Relaxed structures: Pm-3m VIr3(100) on Amm2 BaTiO3(010)

3 cells of VIr3(100) on 2 of BaTiO3(010), with [010] along [100]; the film is strained by +4.5% and −0.3% in the plane and −1.2% along its normal. The learned potential PET-MAD placed the film on the substrate, for up to three pairs of terminations. DFT then relaxed up to 6 Å on each side of the interface, with the rest of the substrate held and the rest of the film rigid, and the same atoms of each slab alone.

The interface (14 Ba, 36 Ir, 42 O, 14 Ti and 12 V atoms), relaxed in r2SCAN+rVV10:
118
Lattice="3.9716 0 0 0 11.3665 0 0 0 48" pbc="T T F"
O 1.984 1.417 6.928
O 1.984 7.101 6.928
Ba 0.003 0.006 7.988
Ba 0.003 5.689 7.988
O 3.967 3.015 8.085
O 3.967 8.698 8.085
Ti 1.995 2.628 8.171
Ti 1.995 8.311 8.171
O 1.982 4.432 9.472
O 1.982 10.115 9.472
O 1.986 1.513 9.591
O 1.986 7.196 9.591
O 3.968 0.065 10.921
Ti 1.992 5.599 10.917
O 3.968 5.748 10.921
Ti 1.992 11.283 10.917
Ba 0.003 2.854 10.971
Ba 0.003 8.537 10.971
O 1.986 4.354 12.335
O 1.986 10.038 12.335
O 1.986 1.513 12.381
O 1.986 7.196 12.381
Ba 0 0.007 13.775
Ti 1.986 2.783 13.775
O 0 2.919 13.775
Ba 0 5.691 13.775
Ti 1.986 8.466 13.775
O 0 8.603 13.775
O 1.986 1.513 15.169
O 1.986 4.354 15.215
O 1.986 7.196 15.169
O 1.986 10.038 15.215
O 0 0.078 16.609
Ba 0 2.849 16.609
Ti 1.986 5.625 16.609
O 0 5.761 16.609
Ba 0 8.532 16.609
Ti 1.986 11.308 16.609
O 1.986 1.513 18.049
O 1.986 4.354 18.003
O 1.986 7.196 18.049
O 1.986 10.038 18.003
Ba 0 0.007 19.443
Ti 1.986 2.783 19.443
O 0 2.919 19.443
Ba 0 5.691 19.443
Ti 1.986 8.466 19.443
O 0 8.603 19.443
O 1.979 1.504 20.869
O 1.988 7.136 20.867
O 1.983 10.036 20.921
O 1.986 4.319 20.957
Ti 2.007 0.025 22.242
Ti 1.985 5.691 22.24
Ba 0.012 8.581 22.193
O 3.951 0.119 22.288
Ba 0 2.899 22.311
O 0.003 5.722 22.332
O 1.977 7.188 23.66
O 1.96 10.135 23.725
O 1.982 1.589 23.768
O 1.988 4.344 23.956
Ti 2.06 8.562 24.865
O 3.929 8.679 24.889
Ba 0.001 0.059 25.146
Ba 0.012 5.819 25.133
Ti 1.987 2.821 25.16
O 0 2.899 25.419
O 1.984 1.274 26.459
O 1.929 7.612 26.456
Ir 3.969 3.363 27.653
V 1.98 0.629 28.109
V 1.975 8.278 28.126
Ir 3.961 10.175 28.13
Ir 3.964 6.246 28.198
V 1.982 4.566 28.32
Ir 3.965 0.735 29.815
Ir 1.979 2.59 29.842
Ir 3.965 8.268 29.885
Ir 3.967 4.468 30.04
Ir 1.981 6.43 29.987
Ir 1.978 10.149 29.957
V 1.982 0.707 31.839
Ir 3.963 2.542 31.77
Ir 3.964 6.414 31.834
Ir 3.962 10.202 31.789
V 1.983 4.494 31.866
V 1.983 8.306 31.883
Ir 3.966 0.71 33.674
Ir 1.98 2.604 33.674
Ir 3.966 4.499 33.674
Ir 1.98 6.393 33.674
Ir 3.966 8.287 33.674
Ir 1.98 10.182 33.674
V 1.98 0.71 35.551
Ir 3.966 2.604 35.551
V 1.98 4.499 35.551
Ir 3.966 6.393 35.551
V 1.98 8.287 35.551
Ir 3.966 10.182 35.551
Ir 3.964 0.71 37.4
Ir 1.979 2.604 37.385
Ir 3.964 4.499 37.4
Ir 1.979 6.393 37.385
Ir 3.964 8.288 37.4
Ir 1.979 10.181 37.385
Ir 3.96 2.602 39.303
Ir 3.96 6.391 39.303
Ir 3.96 10.179 39.303
V 1.993 0.714 39.399
V 1.993 4.502 39.399
V 1.993 8.291 39.399
Ir 1.981 2.608 41.036
Ir 1.981 6.397 41.036
Ir 1.981 10.186 41.036
Ir 0.003 0.708 41.076
Ir 0.003 4.497 41.076
Ir 0.003 8.286 41.076

The strained slab of Pm-3m VIr3(100) alone (36 Ir and 12 V atoms), relaxed in r2SCAN+rVV10:
48
Lattice="3.9716 0 0 0 11.3665 0 0 0 26.88" pbc="T T F"
Ir 3.969 2.62 7.002
Ir 3.969 6.409 7.002
Ir 3.969 10.198 7.002
V 1.986 0.726 7.068
V 1.986 4.515 7.068
V 1.986 8.304 7.068
Ir 3.969 0.726 8.79
Ir 1.983 2.62 8.79
Ir 3.969 4.515 8.79
Ir 1.983 6.409 8.79
Ir 3.969 8.304 8.79
Ir 1.983 10.198 8.79
V 1.988 0.727 10.741
Ir 3.969 2.62 10.697
V 1.988 4.515 10.741
Ir 3.969 6.409 10.697
V 1.988 8.304 10.741
Ir 3.969 10.198 10.697
Ir 3.97 0.726 12.551
Ir 1.984 2.62 12.551
Ir 3.97 4.515 12.551
Ir 1.984 6.409 12.551
Ir 3.97 8.304 12.551
Ir 1.984 10.198 12.551
V 1.984 0.726 14.428
Ir 3.97 2.62 14.428
V 1.984 4.515 14.428
Ir 3.97 6.409 14.428
V 1.984 8.304 14.428
Ir 3.97 10.198 14.428
Ir 3.968 0.727 16.277
Ir 1.983 2.62 16.262
Ir 3.968 4.515 16.277
Ir 1.983 6.409 16.262
Ir 3.968 8.304 16.277
Ir 1.983 10.198 16.262
Ir 3.965 2.618 18.18
Ir 3.965 6.407 18.18
Ir 3.965 10.196 18.18
V 1.997 0.73 18.276
V 1.997 4.519 18.276
V 1.997 8.307 18.276
Ir 1.986 2.624 19.913
Ir 1.986 6.413 19.913
Ir 1.986 10.202 19.913
Ir 0.008 0.725 19.953
Ir 0.008 4.513 19.953
Ir 0.008 8.302 19.953

The interface (14 Ba, 36 Ir, 42 O, 14 Ti and 12 V atoms), relaxed in r2SCAN+rVV10:
118
Lattice="3.9716 0 0 0 11.3665 0 0 0 48" pbc="T T F"
O 1.984 1.417 6.888
O 1.984 7.101 6.888
Ba 0.003 0.006 7.947
Ba 0.003 5.689 7.947
O 3.967 3.015 8.045
O 3.967 8.698 8.045
Ti 1.995 2.628 8.131
Ti 1.995 8.311 8.131
O 1.982 4.432 9.431
O 1.982 10.115 9.431
O 1.986 1.513 9.551
O 1.986 7.196 9.551
O 3.968 0.065 10.88
Ba 0.003 2.854 10.93
Ti 1.992 5.599 10.877
O 3.968 5.748 10.88
Ba 0.003 8.537 10.93
Ti 1.992 11.283 10.877
O 1.986 1.513 12.341
O 1.986 4.354 12.294
O 1.986 7.196 12.341
O 1.986 10.038 12.294
Ba 0 0.007 13.734
Ti 1.986 2.783 13.734
O 0 2.919 13.734
Ba 0 5.691 13.734
Ti 1.986 8.466 13.734
O 0 8.603 13.734
O 1.986 1.513 15.128
O 1.986 7.196 15.128
O 1.986 4.354 15.175
O 1.986 10.038 15.175
O 0 0.078 16.569
Ba 0 2.849 16.569
Ti 1.986 5.625 16.569
O 0 5.761 16.569
Ba 0 8.532 16.569
Ti 1.986 11.308 16.569
O 1.986 1.513 18.009
O 1.986 4.354 17.962
O 1.986 7.196 18.009
O 1.986 10.038 17.962
Ba 0 0.007 19.403
Ti 1.986 2.783 19.403
O 0 2.919 19.403
Ba 0 5.691 19.403
Ti 1.986 8.466 19.403
O 0 8.603 19.403
O 1.998 1.518 20.797
O 1.99 7.202 20.799
O 1.992 4.361 20.876
O 1.997 10.04 20.886
Ba 0.007 2.886 22.2
Ti 1.93 5.666 22.237
O 0.027 5.784 22.239
Ba 3.96 8.573 22.221
O 0.041 0.094 22.253
Ti 1.953 11.337 22.253
O 2.004 1.547 23.632
O 2.002 7.234 23.636
O 1.979 4.455 23.712
O 2.02 10.143 23.738
Ti 2.073 2.829 24.946
O 3.949 3.016 24.951
Ti 1.919 8.482 24.988
O 0.051 8.691 24.991
Ba 3.943 5.755 25.137
Ba 0.045 0.1 25.151
O 1.947 1.701 26.398
O 1.998 7.253 26.381
Ir 2.757 0.714 28.1
Ir 0.819 2.653 28.081
Ir 2.795 4.541 28.11
Ir 0.838 6.437 28.125
Ir 2.757 8.366 28.059
Ir 0.815 10.212 28.127
V 0.806 4.533 29.734
V 0.748 0.743 29.757
V 0.763 8.335 29.766
Ir 2.897 2.645 29.866
Ir 2.913 6.444 29.868
Ir 2.835 10.217 29.866
Ir 2.835 0.762 31.773
Ir 0.837 2.643 31.781
Ir 2.816 4.541 31.758
Ir 0.841 6.445 31.783
Ir 2.829 8.323 31.778
Ir 0.823 10.225 31.771
V 0.83 0.753 33.594
Ir 2.816 2.647 33.594
V 0.83 4.542 33.594
Ir 2.816 6.436 33.594
V 0.83 8.331 33.594
Ir 2.816 10.225 33.594
Ir 2.816 0.753 35.471
Ir 0.83 2.647 35.471
Ir 2.816 4.542 35.471
Ir 0.83 6.436 35.471
Ir 2.816 8.331 35.471
Ir 0.83 10.225 35.471
V 0.83 0.75 37.268
V 0.83 4.539 37.268
V 0.83 8.328 37.268
Ir 2.815 2.646 37.36
Ir 2.815 6.434 37.36
Ir 2.815 10.223 37.36
Ir 2.816 0.751 39.27
Ir 0.831 2.645 39.259
Ir 2.816 4.54 39.27
Ir 0.831 6.434 39.259
Ir 2.816 8.329 39.27
Ir 0.831 10.222 39.259
V 0.835 0.752 40.966
V 0.835 4.541 40.966
V 0.835 8.33 40.966
Ir 2.818 2.643 41.096
Ir 2.818 6.432 41.096
Ir 2.818 10.221 41.096

The strained slab of Pm-3m VIr3(100) alone (36 Ir and 12 V atoms), relaxed in r2SCAN+rVV10:
48
Lattice="3.9716 0 0 0 11.3665 0 0 0 26.88" pbc="T T F"
Ir 2.877 0.808 6.962
Ir 0.892 2.703 6.982
Ir 2.877 4.597 6.962
Ir 0.892 6.491 6.982
Ir 2.877 8.386 6.962
Ir 0.892 10.28 6.982
V 0.892 0.808 8.581
V 0.892 4.597 8.581
V 0.892 8.386 8.581
Ir 2.878 2.702 8.738
Ir 2.878 6.491 8.737
Ir 2.878 10.28 8.737
Ir 2.877 0.808 10.623
Ir 0.892 2.703 10.639
Ir 2.877 4.597 10.623
Ir 0.892 6.491 10.639
Ir 2.877 8.386 10.623
Ir 0.892 10.28 10.639
V 0.892 0.808 12.45
Ir 2.877 2.702 12.45
V 0.892 4.597 12.45
Ir 2.877 6.491 12.45
V 0.892 8.386 12.45
Ir 2.877 10.28 12.45
Ir 2.877 0.808 14.327
Ir 0.892 2.702 14.327
Ir 2.877 4.597 14.327
Ir 0.892 6.491 14.327
Ir 2.877 8.386 14.327
Ir 0.892 10.28 14.327
V 0.892 0.805 16.124
V 0.892 4.594 16.124
V 0.892 8.383 16.124
Ir 2.877 2.7 16.217
Ir 2.877 6.489 16.217
Ir 2.877 10.278 16.217
Ir 2.878 0.806 18.126
Ir 0.893 2.7 18.115
Ir 2.878 4.595 18.126
Ir 0.893 6.489 18.115
Ir 2.878 8.384 18.126
Ir 0.893 10.277 18.115
V 0.897 0.807 19.822
V 0.897 4.596 19.822
V 0.897 8.385 19.822
Ir 2.88 2.698 19.952
Ir 2.88 6.487 19.952
Ir 2.88 10.276 19.952
